Computed properties of Ba6ZrSe2S6 (Fm-3m)

This crystal was modelled from Ba6ZrS8 (Fm-3m; itself a constructed crystal) by replacing 25% of the S by Se in an ordered pattern.

How was it computed?
The geometry is from r2SCAN (our DFT code, 500 eV cutoff) under symmetry constraints. Single-point runs followed with the hybrid HSE06 (our DFT code). Values from PBEsol (our DFT code) follow a separate relaxation.

Computing times, on virtual CPUs of a shared AMD EPYC server
Method | k-points | One run
r2SCAN (our DFT code) | 4×4×4 | 55 s on 1 CPU
PBEsol (our DFT code) | 4×4×4 | 27 s on 1 CPU
revTPSS (VASP) | 4×4×4 | not given
HSE06 (our DFT code) | 2×2×2 | 65 s on 1 CPU
One run is the wall time to compute the 15-atom cell from scratch, at fixed geometry with those k-points, plus any analysis of its bands, orbitals and charges, which differs between methods.

The formation energy's elemental references include the S8 molecule.

What does the calculation predict?
Property | Method and value
Band gap (eV) | r2SCAN gives 2.57, HSE06 gives 3.11, PBEsol gives 2.07
Formation energy (eV/atom) | r2SCAN gives −2.282, PBEsol gives −2.000
Volume per atom (Å³) | r2SCAN gives 34.34, PBEsol gives 32.91
Mean static permittivity | r2SCAN gives 13.8, PBEsol gives 14.8

In r2SCAN the gap is direct; the valence edge is mainly S p.

What is known of its stability?
At 0 K, r2SCAN finds no imaginary vibration at the zone centre. Its r2SCAN energy of mixing from Ba6ZrS8 and Ba6ZrSe8 in the Fm-3m structure is +15 meV/atom.

Where are the atoms?
The crystal is cubic (Fm-3m). Its primitive cell in extended XYZ format, in Å:
15
Lattice="0 6.3626 6.3626 6.3626 0 6.3626 6.3626 6.3626 0" pbc="T T T"
Se 3.181 3.181 3.181
Se 9.544 9.544 9.544
S 2.65 6.363 6.363
S 10.076 6.363 6.363
S 6.363 2.65 6.363
S 6.363 10.076 6.363
S 6.363 6.363 2.65
S 6.363 6.363 10.076
Zr 0 0 0
Ba 0 3.181 3.181
Ba 3.181 6.363 3.181
Ba 6.363 3.181 3.181
Ba 3.181 0 3.181
Ba 3.181 3.181 6.363
Ba 3.181 3.181 0